Relaxed structures from a DFT study of the reaction B2H6(g) → BH3* + BH3(g) (dissociative adsorption) at the two atoms of one dimer (bare Ge and bare Ge) on otherwise H-covered Si(001)-2×1

They can include metastable forms and reference structures, such as a clean host or a free molecule. Learned potentials proposed many of the starting structures, and made any amorphous part.

A slab (B2Ge2H52Si110), relaxed in r2SCAN+rVV10 with the first 64 atoms held:
166
Lattice="15.3748 0 0 0 15.3748 0 0 0 25" pbc="T T F"
H 1.922 0.789 6
H 5.766 0.789 6
H 9.609 0.789 6
H 13.453 0.789 6
H 1.922 3.055 6
H 5.766 3.055 6
H 9.609 3.055 6
H 13.453 3.055 6
H 1.922 4.633 6
H 5.766 4.633 6
H 9.609 4.633 6
H 13.453 4.633 6
H 1.922 6.899 6
H 5.766 6.899 6
H 9.609 6.899 6
H 13.453 6.899 6
H 1.922 8.476 6
H 5.766 8.476 6
H 9.609 8.476 6
H 13.453 8.476 6
H 1.922 10.742 6
H 5.766 10.742 6
H 9.609 10.742 6
H 13.453 10.742 6
H 1.922 12.32 6
H 5.766 12.32 6
H 9.609 12.32 6
H 13.453 12.32 6
H 1.922 14.586 6
H 5.766 14.586 6
H 9.609 14.586 6
H 13.453 14.586 6
Si 1.922 1.922 6.968
Si 5.766 1.922 6.968
Si 9.609 1.922 6.968
Si 13.453 1.922 6.968
Si 1.922 5.766 6.968
Si 5.766 5.766 6.968
Si 9.609 5.766 6.968
Si 13.453 5.766 6.968
Si 1.922 9.609 6.968
Si 5.766 9.609 6.968
Si 9.609 9.609 6.968
Si 13.453 9.609 6.968
Si 1.922 13.453 6.968
Si 5.766 13.453 6.968
Si 9.609 13.453 6.968
Si 13.453 13.453 6.968
Si 0 1.922 8.327
Si 3.844 1.922 8.327
Si 7.687 1.922 8.327
Si 11.531 1.922 8.327
Si 0 5.766 8.327
Si 3.844 5.766 8.327
Si 7.687 5.766 8.327
Si 11.531 5.766 8.327
Si 0 9.609 8.327
Si 3.844 9.609 8.327
Si 7.687 9.609 8.327
Si 11.531 9.609 8.327
Si 0 13.453 8.327
Si 3.844 13.453 8.327
Si 7.687 13.453 8.327
Si 11.531 13.453 8.327
Si 3.878 0 9.685
Si 7.656 0 9.684
Si 11.567 0 9.683
Si 15.344 0 9.683
Si 3.873 3.843 9.683
Si 7.654 3.844 9.684
Si 11.563 3.844 9.685
Si 15.339 3.844 9.684
Si 3.875 7.687 9.684
Si 7.66 7.687 9.685
Si 11.568 7.687 9.685
Si 15.339 7.687 9.685
Si 3.874 11.532 9.683
Si 7.654 11.531 9.684
Si 11.564 11.531 9.684
Si 15.339 11.531 9.684
Si 1.923 0 10.959
Si 9.612 -0.001 10.955
Si 1.92 3.844 10.958
Si 9.607 3.843 10.96
Si 1.92 7.688 10.958
Si 9.613 7.688 10.961
Si 1.92 11.532 10.957
Si 9.609 11.533 10.958
Si 5.768 -0.001 11.127
Si 13.457 0 11.123
Si 5.763 3.839 11.123
Si 13.451 3.846 11.127
Si 5.768 7.688 11.121
Si 13.455 7.687 11.132
Si 5.763 11.535 11.123
Si 13.451 11.528 11.127
Si 1.923 1.922 12.275
Si 9.616 1.919 12.272
Si 1.917 5.765 12.274
Si 9.651 5.769 12.283
Si 1.918 9.611 12.274
Si 9.651 9.609 12.28
Si 1.922 13.453 12.274
Si 9.614 13.454 12.274
Si 5.767 1.921 12.531
Si 13.455 1.921 12.523
Si 5.753 5.766 12.519
Si 13.435 5.764 12.533
Si 5.753 9.609 12.52
Si 13.436 9.611 12.533
Si 5.768 13.452 12.532
Si 13.454 13.454 12.522
Si 7.788 5.707 13.747
Si 7.79 9.666 13.742
Si 0.109 1.922 13.767
Si 3.735 1.922 13.769
Si 7.803 1.914 13.765
Si 11.428 1.922 13.765
Si 0.098 5.763 13.76
Si 3.728 5.766 13.773
Si 11.43 5.83 13.813
Si 11.43 9.545 13.811
Si 0.098 9.612 13.759
Si 3.729 9.611 13.772
Si 0.109 13.453 13.766
Si 3.735 13.453 13.769
Si 7.803 13.456 13.769
Si 11.428 13.451 13.765
Ge 8.723 7.69 14.708
Si 0.717 0 14.986
Si 3.125 0 14.988
Si 8.416 -0.001 14.989
Si 10.824 0 14.983
Si 0.713 3.846 14.986
Si 3.122 3.842 14.989
Si 8.443 3.822 14.986
Si 10.851 3.859 14.972
Si 0.695 7.688 14.975
Si 3.098 7.69 14.982
Si 0.713 11.529 14.985
Si 3.121 11.533 14.989
Si 8.442 11.545 14.989
Si 10.851 11.514 14.972
Ge 11.129 7.687 15.408
H 0.183 -0.001 16.38
H 3.661 0 16.382
H 7.877 0.001 16.382
H 11.357 0.001 16.378
H 0.18 3.845 16.381
H 3.662 3.846 16.383
H 7.887 3.842 16.371
H 11.359 3.832 16.377
H 0.17 7.687 16.373
H 3.6 7.691 16.387
H 0.179 11.529 16.379
H 3.658 11.53 16.383
H 7.887 11.514 16.376
H 11.361 11.542 16.376
H 6.16 6.578 16.613
H 6.023 8.619 16.631
H 7.884 7.692 16.707
B 6.702 7.708 16.977
B 6.104 6.368 17.923
H 6.867 5.51 18.219
H 4.96 6.353 18.237
H 6.612 7.542 18.27

A slab (B2Ge2H52Si110), relaxed in r2SCAN+rVV10 with the first 64 atoms held:
166
Lattice="15.3748 0 0 0 15.3748 0 0 0 25" pbc="T T F"
H 1.922 0.789 6
H 5.766 0.789 6
H 9.609 0.789 6
H 13.453 0.789 6
H 1.922 3.055 6
H 5.766 3.055 6
H 9.609 3.055 6
H 13.453 3.055 6
H 1.922 4.633 6
H 5.766 4.633 6
H 9.609 4.633 6
H 13.453 4.633 6
H 1.922 6.899 6
H 5.766 6.899 6
H 9.609 6.899 6
H 13.453 6.899 6
H 1.922 8.476 6
H 5.766 8.476 6
H 9.609 8.476 6
H 13.453 8.476 6
H 1.922 10.742 6
H 5.766 10.742 6
H 9.609 10.742 6
H 13.453 10.742 6
H 1.922 12.32 6
H 5.766 12.32 6
H 9.609 12.32 6
H 13.453 12.32 6
H 1.922 14.586 6
H 5.766 14.586 6
H 9.609 14.586 6
H 13.453 14.586 6
Si 1.922 1.922 6.968
Si 5.766 1.922 6.968
Si 9.609 1.922 6.968
Si 13.453 1.922 6.968
Si 1.922 5.766 6.968
Si 5.766 5.766 6.968
Si 9.609 5.766 6.968
Si 13.453 5.766 6.968
Si 1.922 9.609 6.968
Si 5.766 9.609 6.968
Si 9.609 9.609 6.968
Si 13.453 9.609 6.968
Si 1.922 13.453 6.968
Si 5.766 13.453 6.968
Si 9.609 13.453 6.968
Si 13.453 13.453 6.968
Si 0 1.922 8.327
Si 3.844 1.922 8.327
Si 7.687 1.922 8.327
Si 11.531 1.922 8.327
Si 0 5.766 8.327
Si 3.844 5.766 8.327
Si 7.687 5.766 8.327
Si 11.531 5.766 8.327
Si 0 9.609 8.327
Si 3.844 9.609 8.327
Si 7.687 9.609 8.327
Si 11.531 9.609 8.327
Si 0 13.453 8.327
Si 3.844 13.453 8.327
Si 7.687 13.453 8.327
Si 11.531 13.453 8.327
Si 3.875 0 9.682
Si 7.652 0 9.682
Si 11.563 0 9.684
Si 15.341 0 9.685
Si 3.879 3.844 9.685
Si 7.653 3.844 9.684
Si 11.564 3.844 9.684
Si 15.345 3.843 9.682
Si 3.879 7.687 9.685
Si 7.65 7.688 9.685
Si 11.559 7.688 9.685
Si 15.344 7.688 9.684
Si 3.88 11.53 9.685
Si 7.656 11.53 9.685
Si 11.565 11.531 9.684
Si 15.346 11.532 9.683
Si 1.921 0 10.958
Si 9.607 0 10.955
Si 1.924 3.844 10.958
Si 9.609 3.841 10.957
Si 1.923 7.688 10.958
Si 9.605 7.687 10.962
Si 1.925 11.531 10.958
Si 9.612 11.53 10.961
Si 5.762 0.001 11.122
Si 13.451 0 11.127
Si 5.767 3.848 11.129
Si 13.456 3.838 11.121
Si 5.764 7.687 11.132
Si 13.45 7.689 11.121
Si 5.768 11.526 11.13
Si 13.456 11.536 11.122
Si 1.921 1.922 12.274
Si 9.604 1.92 12.273
Si 1.925 5.766 12.274
Si 9.565 5.765 12.279
Si 1.926 9.61 12.275
Si 9.571 9.606 12.286
Si 1.922 13.453 12.273
Si 9.603 13.455 12.271
Si 5.764 1.921 12.522
Si 13.45 1.922 12.531
Si 5.782 5.766 12.536
Si 13.464 5.765 12.515
Si 5.783 9.608 12.537
Si 13.466 9.611 12.521
Si 5.764 13.455 12.521
Si 13.452 13.453 12.531
Si 11.429 5.706 13.735
Si 0.109 1.921 13.768
Si 3.735 1.922 13.766
Si 7.791 1.924 13.765
Si 11.416 1.919 13.768
Si 0.112 5.763 13.769
Si 3.743 5.765 13.762
Si 7.79 5.83 13.814
Si 7.791 9.542 13.815
Si 0.116 9.613 13.773
Si 3.744 9.61 13.762
Si 11.435 9.666 13.75
Si 0.111 13.453 13.768
Si 3.736 13.454 13.765
Si 7.79 13.453 13.763
Si 11.416 13.462 13.765
Ge 10.503 7.685 14.704
Si 0.719 0 14.988
Si 3.127 0 14.986
Si 8.394 0.001 14.983
Si 10.803 0.002 14.989
Si 0.722 3.842 14.987
Si 3.13 3.846 14.985
Si 10.776 3.829 14.988
Si 8.368 3.859 14.973
Si 0.733 7.687 14.98
Si 3.139 7.687 14.982
Si 0.727 11.535 14.99
Si 3.134 11.53 14.983
Si 8.364 11.517 14.97
Si 10.771 11.554 14.982
Ge 8.1 7.686 15.411
H 13.431 9.532 16.18
H 0.183 0 16.381
H 3.662 0 16.38
H 7.861 -0.001 16.377
H 11.341 0 16.382
H 0.185 3.845 16.381
H 3.662 3.845 16.38
H 7.859 3.831 16.377
H 11.333 3.862 16.373
H 0.216 7.68 16.384
H 3.663 7.687 16.379
H 0.196 11.537 16.385
H 3.667 11.532 16.378
H 7.859 11.545 16.376
H 11.321 11.537 16.373
H 11.56 7.406 16.551
B 13.173 9.219 17.297
H 13.32 7.908 17.431
B 12.021 7.939 17.536
H 11.855 9.228 17.461
H 13.667 9.748 18.239
H 11.68 7.546 18.601

A slab (B2Ge2H52Si110), relaxed in r2SCAN+rVV10 with the first 64 atoms held:
166
Lattice="15.3748 0 0 0 15.3748 0 0 0 25" pbc="T T F"
H 1.922 0.789 6
H 5.766 0.789 6
H 9.609 0.789 6
H 13.453 0.789 6
H 1.922 3.055 6
H 5.766 3.055 6
H 9.609 3.055 6
H 13.453 3.055 6
H 1.922 4.633 6
H 5.766 4.633 6
H 9.609 4.633 6
H 13.453 4.633 6
H 1.922 6.899 6
H 5.766 6.899 6
H 9.609 6.899 6
H 13.453 6.899 6
H 1.922 8.476 6
H 5.766 8.476 6
H 9.609 8.476 6
H 13.453 8.476 6
H 1.922 10.742 6
H 5.766 10.742 6
H 9.609 10.742 6
H 13.453 10.742 6
H 1.922 12.32 6
H 5.766 12.32 6
H 9.609 12.32 6
H 13.453 12.32 6
H 1.922 14.586 6
H 5.766 14.586 6
H 9.609 14.586 6
H 13.453 14.586 6
Si 1.922 1.922 6.968
Si 5.766 1.922 6.968
Si 9.609 1.922 6.968
Si 13.453 1.922 6.968
Si 1.922 5.766 6.968
Si 5.766 5.766 6.968
Si 9.609 5.766 6.968
Si 13.453 5.766 6.968
Si 1.922 9.609 6.968
Si 5.766 9.609 6.968
Si 9.609 9.609 6.968
Si 13.453 9.609 6.968
Si 1.922 13.453 6.968
Si 5.766 13.453 6.968
Si 9.609 13.453 6.968
Si 13.453 13.453 6.968
Si 0 1.922 8.327
Si 3.844 1.922 8.327
Si 7.687 1.922 8.327
Si 11.531 1.922 8.327
Si 0 5.766 8.327
Si 3.844 5.766 8.327
Si 7.687 5.766 8.327
Si 11.531 5.766 8.327
Si 0 9.609 8.327
Si 3.844 9.609 8.327
Si 7.687 9.609 8.327
Si 11.531 9.609 8.327
Si 0 13.453 8.327
Si 3.844 13.453 8.327
Si 7.687 13.453 8.327
Si 11.531 13.453 8.327
Si 3.877 0 9.685
Si 7.656 0 9.684
Si 11.568 0 9.682
Si 15.344 0 9.682
Si 3.872 3.842 9.682
Si 7.655 3.844 9.684
Si 11.565 3.843 9.684
Si 15.338 3.844 9.685
Si 3.874 7.688 9.684
Si 7.66 7.688 9.685
Si 11.568 7.688 9.686
Si 15.339 7.688 9.685
Si 3.873 11.532 9.683
Si 7.655 11.53 9.685
Si 11.564 11.53 9.685
Si 15.339 11.53 9.685
Si 1.923 -0.001 10.958
Si 9.612 0.002 10.953
Si 1.919 3.843 10.957
Si 9.61 3.842 10.958
Si 1.92 7.687 10.959
Si 9.612 7.688 10.963
Si 1.92 11.53 10.959
Si 9.608 11.531 10.96
Si 5.767 0.001 11.126
Si 13.457 0 11.123
Si 5.762 3.838 11.12
Si 13.451 3.849 11.13
Si 5.768 7.688 11.12
Si 13.454 7.687 11.133
Si 5.762 11.535 11.122
Si 13.451 11.526 11.131
Si 1.922 1.921 12.274
Si 9.615 1.921 12.273
Si 1.917 5.765 12.273
Si 9.651 5.766 12.28
Si 1.919 9.608 12.276
Si 9.65 9.608 12.287
Si 1.923 13.452 12.274
Si 9.618 13.457 12.269
Si 5.767 1.922 12.53
Si 13.454 1.921 12.523
Si 5.75 5.764 12.514
Si 13.434 5.766 12.538
Si 5.751 9.61 12.519
Si 13.436 9.608 12.539
Si 5.766 13.454 12.528
Si 13.456 13.454 12.522
Si 7.785 5.706 13.733
Si 7.784 9.668 13.747
Si 0.109 1.921 13.766
Si 3.734 1.921 13.767
Si 7.802 1.919 13.767
Si 11.427 1.925 13.765
Si 0.1 5.765 13.763
Si 3.729 5.763 13.768
Si 11.425 5.832 13.815
Si 11.428 9.541 13.818
Si 0.102 9.608 13.765
Si 3.73 9.608 13.775
Si 0.11 13.452 13.767
Si 3.735 13.452 13.769
Si 7.803 13.466 13.757
Si 11.429 13.454 13.763
Ge 8.709 7.681 14.706
Si 0.717 0 14.986
Si 3.126 0 14.987
Si 8.415 0.002 14.987
Si 10.824 0.001 14.983
Si 0.713 3.845 14.985
Si 3.122 3.841 14.987
Si 8.44 3.83 14.987
Si 10.848 3.861 14.973
Si 0.707 7.685 14.983
Si 3.114 7.683 14.987
Si 0.715 11.528 14.986
Si 3.124 11.532 14.99
Si 10.853 11.517 14.97
Si 8.445 11.56 14.976
Ge 11.113 7.686 15.418
H 0.183 -0.001 16.38
H 3.662 0.001 16.381
H 11.356 0 16.378
H 0.181 3.843 16.38
H 3.659 3.845 16.38
H 11.356 3.832 16.378
H 7.883 3.86 16.372
H 0.178 7.684 16.379
H 3.638 7.676 16.385
H 0.182 11.531 16.381
H 3.661 11.531 16.384
H 11.353 11.547 16.378
H 7.893 11.557 16.365
H 7.875 15.371 16.379
H 7.572 7.477 16.547
H 6.014 8.852 16.576
B 6.996 8.406 17.072
H 7.848 9.359 17.326
H 6.76 8.042 18.306
B 7.645 8.987 18.582
H 8.635 8.488 19.003
H 7.08 9.872 19.136

A slab (BGe2H49Si110), relaxed in r2SCAN+rVV10 with the first 64 atoms held:
162
Lattice="15.3748 0 0 0 15.3748 0 0 0 25" pbc="T T F"
H 1.922 0.789 6
H 5.766 0.789 6
H 9.609 0.789 6
H 13.453 0.789 6
H 1.922 3.055 6
H 5.766 3.055 6
H 9.609 3.055 6
H 13.453 3.055 6
H 1.922 4.633 6
H 5.766 4.633 6
H 9.609 4.633 6
H 13.453 4.633 6
H 1.922 6.899 6
H 5.766 6.899 6
H 9.609 6.899 6
H 13.453 6.899 6
H 1.922 8.476 6
H 5.766 8.476 6
H 9.609 8.476 6
H 13.453 8.476 6
H 1.922 10.742 6
H 5.766 10.742 6
H 9.609 10.742 6
H 13.453 10.742 6
H 1.922 12.32 6
H 5.766 12.32 6
H 9.609 12.32 6
H 13.453 12.32 6
H 1.922 14.586 6
H 5.766 14.586 6
H 9.609 14.586 6
H 13.453 14.586 6
Si 1.922 1.922 6.968
Si 5.766 1.922 6.968
Si 9.609 1.922 6.968
Si 13.453 1.922 6.968
Si 1.922 5.766 6.968
Si 5.766 5.766 6.968
Si 9.609 5.766 6.968
Si 13.453 5.766 6.968
Si 1.922 9.609 6.968
Si 5.766 9.609 6.968
Si 9.609 9.609 6.968
Si 13.453 9.609 6.968
Si 1.922 13.453 6.968
Si 5.766 13.453 6.968
Si 9.609 13.453 6.968
Si 13.453 13.453 6.968
Si 0 1.922 8.327
Si 3.844 1.922 8.327
Si 7.687 1.922 8.327
Si 11.531 1.922 8.327
Si 0 5.766 8.327
Si 3.844 5.766 8.327
Si 7.687 5.766 8.327
Si 11.531 5.766 8.327
Si 0 9.609 8.327
Si 3.844 9.609 8.327
Si 7.687 9.609 8.327
Si 11.531 9.609 8.327
Si 0 13.453 8.327
Si 3.844 13.453 8.327
Si 7.687 13.453 8.327
Si 11.531 13.453 8.327
Si 3.874 0 9.683
Si 7.65 0 9.683
Si 11.564 0 9.684
Si 15.341 0 9.685
Si 3.877 3.843 9.682
Si 7.655 3.847 9.689
Si 11.565 3.844 9.684
Si 15.349 3.842 9.68
Si 3.876 7.687 9.684
Si 7.646 7.687 9.685
Si 11.56 7.687 9.685
Si 15.345 7.687 9.683
Si 3.877 11.532 9.682
Si 7.655 11.528 9.689
Si 11.566 11.53 9.684
Si 15.349 11.533 9.68
Si 1.921 0 10.959
Si 9.607 0 10.953
Si 1.925 3.843 10.959
Si 9.616 3.843 10.966
Si 1.923 7.687 10.961
Si 9.603 7.687 10.958
Si 1.925 11.531 10.959
Si 9.616 11.532 10.966
Si 5.76 0 11.124
Si 13.451 0 11.128
Si 5.76 3.844 11.127
Si 13.459 3.832 11.115
Si 5.759 7.687 11.133
Si 13.452 7.687 11.119
Si 5.76 11.531 11.127
Si 13.459 11.542 11.116
Si 1.921 1.921 12.275
Si 9.604 1.917 12.275
Si 1.926 5.765 12.275
Si 9.568 5.777 12.291
Si 1.926 9.61 12.276
Si 9.568 9.598 12.29
Si 1.921 13.453 12.275
Si 9.603 13.457 12.275
Si 5.76 1.92 12.525
Si 13.452 1.921 12.532
Si 5.757 5.761 12.53
Si 13.477 5.757 12.505
Si 5.757 9.614 12.53
Si 13.477 9.618 12.506
Si 5.76 13.455 12.525
Si 13.452 13.454 12.532
Si 11.458 5.697 13.747
Si 11.458 9.678 13.747
Si 0.11 1.921 13.769
Si 3.732 1.923 13.77
Si 7.789 1.92 13.764
Si 11.416 1.915 13.767
Si 0.115 5.761 13.768
Si 3.731 5.769 13.777
Si 7.765 5.785 13.796
Si 0.115 9.613 13.768
Si 3.731 9.606 13.777
Si 7.766 9.59 13.795
Si 0.11 13.453 13.769
Si 3.732 13.452 13.77
Si 7.789 13.454 13.764
Si 11.416 13.46 13.767
Ge 10.561 7.688 14.665
Si 0.717 0 14.989
Si 3.126 0 14.989
Si 8.394 0 14.986
Si 10.803 0 14.992
Si 0.719 3.841 14.991
Si 3.127 3.844 14.993
Si 8.365 3.845 14.988
Si 10.772 3.821 14.993
Si 0.711 7.687 14.984
Si 3.119 7.687 15.002
Si 0.719 11.534 14.991
Si 3.127 11.531 14.993
Si 8.365 11.529 14.988
Si 10.772 11.554 14.993
Ge 8.121 7.687 15.256
H 0.179 0 16.382
H 3.66 0 16.382
H 7.858 0 16.378
H 11.342 0 16.384
H 0.175 3.844 16.381
H 3.66 3.84 16.386
H 7.85 3.821 16.386
H 11.334 3.853 16.374
H 0.162 7.687 16.372
H 3.63 7.687 16.4
H 0.175 11.53 16.381
H 3.66 11.535 16.386
H 11.334 11.523 16.374
H 7.85 11.553 16.386
H 6.184 7.707 16.895
B 7.361 7.698 17.201
H 7.746 6.669 17.698
H 7.763 8.724 17.69

A slab (BGe2H49Si110), relaxed in r2SCAN+rVV10 with the first 64 atoms held:
162
Lattice="15.3748 0 0 0 15.3748 0 0 0 25" pbc="T T F"
H 1.922 0.789 6
H 5.766 0.789 6
H 9.609 0.789 6
H 13.453 0.789 6
H 1.922 3.055 6
H 5.766 3.055 6
H 9.609 3.055 6
H 13.453 3.055 6
H 1.922 4.633 6
H 5.766 4.633 6
H 9.609 4.633 6
H 13.453 4.633 6
H 1.922 6.899 6
H 5.766 6.899 6
H 9.609 6.899 6
H 13.453 6.899 6
H 1.922 8.476 6
H 5.766 8.476 6
H 9.609 8.476 6
H 13.453 8.476 6
H 1.922 10.742 6
H 5.766 10.742 6
H 9.609 10.742 6
H 13.453 10.742 6
H 1.922 12.32 6
H 5.766 12.32 6
H 9.609 12.32 6
H 13.453 12.32 6
H 1.922 14.586 6
H 5.766 14.586 6
H 9.609 14.586 6
H 13.453 14.586 6
Si 1.922 1.922 6.968
Si 5.766 1.922 6.968
Si 9.609 1.922 6.968
Si 13.453 1.922 6.968
Si 1.922 5.766 6.968
Si 5.766 5.766 6.968
Si 9.609 5.766 6.968
Si 13.453 5.766 6.968
Si 1.922 9.609 6.968
Si 5.766 9.609 6.968
Si 9.609 9.609 6.968
Si 13.453 9.609 6.968
Si 1.922 13.453 6.968
Si 5.766 13.453 6.968
Si 9.609 13.453 6.968
Si 13.453 13.453 6.968
Si 0 1.922 8.327
Si 3.844 1.922 8.327
Si 7.687 1.922 8.327
Si 11.531 1.922 8.327
Si 0 5.766 8.327
Si 3.844 5.766 8.327
Si 7.687 5.766 8.327
Si 11.531 5.766 8.327
Si 0 9.609 8.327
Si 3.844 9.609 8.327
Si 7.687 9.609 8.327
Si 11.531 9.609 8.327
Si 0 13.453 8.327
Si 3.844 13.453 8.327
Si 7.687 13.453 8.327
Si 11.531 13.453 8.327
Si 3.874 0 9.683
Si 7.65 0 9.683
Si 11.563 0 9.684
Si 15.341 0 9.685
Si 3.876 3.843 9.682
Si 7.655 3.847 9.689
Si 11.566 3.844 9.684
Si 15.348 3.842 9.682
Si 3.876 7.687 9.684
Si 7.646 7.687 9.685
Si 11.562 7.687 9.684
Si 15.346 7.687 9.684
Si 3.876 11.532 9.682
Si 7.655 11.528 9.689
Si 11.566 11.53 9.684
Si 15.348 11.532 9.682
Si 1.92 0 10.959
Si 9.606 0 10.954
Si 1.924 3.844 10.96
Si 9.617 3.842 10.964
Si 1.923 7.687 10.961
Si 9.605 7.687 10.955
Si 1.924 11.531 10.96
Si 9.617 11.533 10.964
Si 5.76 0 11.124
Si 13.451 0 11.128
Si 5.76 3.843 11.125
Si 13.459 3.835 11.119
Si 5.759 7.687 11.131
Si 13.452 7.687 11.12
Si 5.76 11.532 11.125
Si 13.459 11.54 11.119
Si 1.921 1.922 12.275
Si 9.603 1.917 12.276
Si 1.926 5.765 12.277
Si 9.571 5.776 12.285
Si 1.926 9.61 12.276
Si 9.57 9.598 12.285
Si 1.921 13.453 12.275
Si 9.603 13.457 12.276
Si 5.76 1.92 12.525
Si 13.452 1.921 12.532
Si 5.757 5.76 12.527
Si 13.475 5.761 12.511
Si 5.757 9.615 12.527
Si 13.476 9.614 12.511
Si 5.76 13.455 12.525
Si 13.452 13.454 12.532
Si 0.11 1.922 13.77
Si 3.731 1.923 13.77
Si 7.788 1.921 13.765
Si 11.416 1.916 13.767
Si 11.452 5.702 13.751
Si 0.117 5.764 13.771
Si 3.733 5.768 13.776
Si 7.768 5.785 13.786
Si 0.117 9.611 13.771
Si 3.733 9.607 13.776
Si 7.768 9.589 13.787
Si 11.452 9.674 13.751
Si 0.11 13.453 13.77
Si 3.731 13.452 13.77
Si 7.788 13.454 13.765
Si 11.416 13.46 13.767
Ge 10.541 7.688 14.677
Si 0.718 0 14.99
Si 3.126 0 14.989
Si 8.393 0 14.986
Si 10.802 0 14.993
Si 0.72 3.841 14.992
Si 3.129 3.844 14.994
Si 8.364 3.849 14.985
Si 10.771 3.822 14.992
Si 0.72 7.687 14.989
Si 3.13 7.688 15.004
Si 0.72 11.534 14.992
Si 3.129 11.531 14.994
Si 8.364 11.526 14.985
Si 10.771 11.554 14.992
Ge 8.095 7.687 15.254
H 0.179 0 16.382
H 3.661 0 16.382
H 7.858 0 16.379
H 11.341 0 16.385
H 0.177 3.843 16.382
H 3.662 3.84 16.386
H 7.848 3.833 16.384
H 11.33 3.854 16.374
H 0.17 7.687 16.377
H 3.655 7.688 16.398
H 0.177 11.531 16.382
H 3.662 11.535 16.386
H 7.849 11.542 16.384
H 11.33 11.523 16.374
H 6.531 6.676 17.076
H 6.582 8.72 17.116
B 7.201 7.681 17.165
H 8.088 7.642 17.978

A slab (BGe2H49Si110), relaxed in r2SCAN+rVV10 with the first 64 atoms held:
162
Lattice="15.3748 0 0 0 15.3748 0 0 0 25" pbc="T T F"
H 1.922 0.789 6
H 5.766 0.789 6
H 9.609 0.789 6
H 13.453 0.789 6
H 1.922 3.055 6
H 5.766 3.055 6
H 9.609 3.055 6
H 13.453 3.055 6
H 1.922 4.633 6
H 5.766 4.633 6
H 9.609 4.633 6
H 13.453 4.633 6
H 1.922 6.899 6
H 5.766 6.899 6
H 9.609 6.899 6
H 13.453 6.899 6
H 1.922 8.476 6
H 5.766 8.476 6
H 9.609 8.476 6
H 13.453 8.476 6
H 1.922 10.742 6
H 5.766 10.742 6
H 9.609 10.742 6
H 13.453 10.742 6
H 1.922 12.32 6
H 5.766 12.32 6
H 9.609 12.32 6
H 13.453 12.32 6
H 1.922 14.586 6
H 5.766 14.586 6
H 9.609 14.586 6
H 13.453 14.586 6
Si 1.922 1.922 6.968
Si 5.766 1.922 6.968
Si 9.609 1.922 6.968
Si 13.453 1.922 6.968
Si 1.922 5.766 6.968
Si 5.766 5.766 6.968
Si 9.609 5.766 6.968
Si 13.453 5.766 6.968
Si 1.922 9.609 6.968
Si 5.766 9.609 6.968
Si 9.609 9.609 6.968
Si 13.453 9.609 6.968
Si 1.922 13.453 6.968
Si 5.766 13.453 6.968
Si 9.609 13.453 6.968
Si 13.453 13.453 6.968
Si 0 1.922 8.327
Si 3.844 1.922 8.327
Si 7.687 1.922 8.327
Si 11.531 1.922 8.327
Si 0 5.766 8.327
Si 3.844 5.766 8.327
Si 7.687 5.766 8.327
Si 11.531 5.766 8.327
Si 0 9.609 8.327
Si 3.844 9.609 8.327
Si 7.687 9.609 8.327
Si 11.531 9.609 8.327
Si 0 13.453 8.327
Si 3.844 13.453 8.327
Si 7.687 13.453 8.327
Si 11.531 13.453 8.327
Si 3.875 0 9.683
Si 7.654 0 9.684
Si 11.563 0 9.684
Si 15.341 0 9.685
Si 3.877 3.844 9.684
Si 7.649 3.841 9.678
Si 11.568 3.841 9.678
Si 15.345 3.843 9.682
Si 3.881 7.687 9.688
Si 7.66 7.687 9.693
Si 11.555 7.687 9.691
Si 15.34 7.687 9.689
Si 3.877 11.531 9.684
Si 7.649 11.534 9.678
Si 11.568 11.533 9.678
Si 15.345 11.532 9.682
Si 9.608 3.832 10.937
Si 9.608 11.542 10.937
Si 1.921 0 10.958
Si 9.608 0 10.959
Si 1.923 3.844 10.959
Si 1.923 7.687 10.96
Si 9.609 7.687 10.985
Si 1.923 11.531 10.959
Si 5.764 0 11.124
Si 13.452 0 11.126
Si 5.765 3.844 11.126
Si 13.456 3.839 11.121
Si 5.771 7.687 11.137
Si 13.445 7.687 11.132
Si 5.765 11.53 11.126
Si 13.456 11.536 11.121
Si 1.921 1.922 12.274
Si 9.606 1.923 12.269
Si 9.595 5.735 12.272
Si 1.925 5.765 12.276
Si 1.925 9.609 12.276
Si 9.595 9.64 12.272
Si 1.922 13.453 12.274
Si 9.606 13.451 12.269
Si 5.763 1.921 12.524
Si 13.453 1.922 12.529
Si 5.774 5.759 12.537
Si 13.462 5.757 12.527
Si 5.774 9.616 12.537
Si 13.462 9.618 12.528
Si 5.763 13.454 12.524
Si 13.453 13.453 12.529
Si 0.11 1.922 13.769
Si 3.734 1.922 13.767
Si 7.794 1.918 13.762
Si 11.418 1.914 13.763
Si 7.803 5.742 13.785
Si 11.423 5.669 13.752
Si 0.114 5.764 13.772
Si 3.738 5.765 13.77
Si 0.114 9.611 13.772
Si 3.738 9.61 13.77
Si 7.803 9.633 13.785
Si 11.423 9.706 13.752
Si 0.11 13.453 13.769
Si 3.734 13.453 13.768
Si 7.794 13.457 13.762
Si 11.418 13.46 13.763
Ge 10.68 7.687 14.755
Si 0.718 0 14.988
Si 3.126 0 14.987
Si 8.4 0 14.981
Si 10.807 0 14.983
Si 0.72 3.841 14.991
Si 3.128 3.843 14.989
Si 8.388 3.821 15.008
Si 10.792 3.801 15.021
Si 0.72 7.687 14.99
Si 3.129 7.687 14.989
Si 0.72 11.534 14.991
Si 3.128 11.532 14.989
Si 8.388 11.553 15.008
Si 10.792 11.574 15.021
Ge 8.208 7.687 15.119
H 0.182 0 16.382
H 3.662 0 16.381
H 7.864 0 16.374
H 11.347 0 16.375
H 0.183 3.841 16.384
H 3.663 3.841 16.383
H 7.847 3.808 16.399
H 11.353 3.813 16.404
H 0.184 7.687 16.384
H 3.662 7.688 16.384
H 10.882 7.688 16.431
H 0.183 11.533 16.384
H 3.663 11.535 16.383
H 7.847 11.566 16.399
H 11.353 11.562 16.404
B 9.526 7.687 16.777
H 9.502 6.64 17.353
H 9.501 8.735 17.353
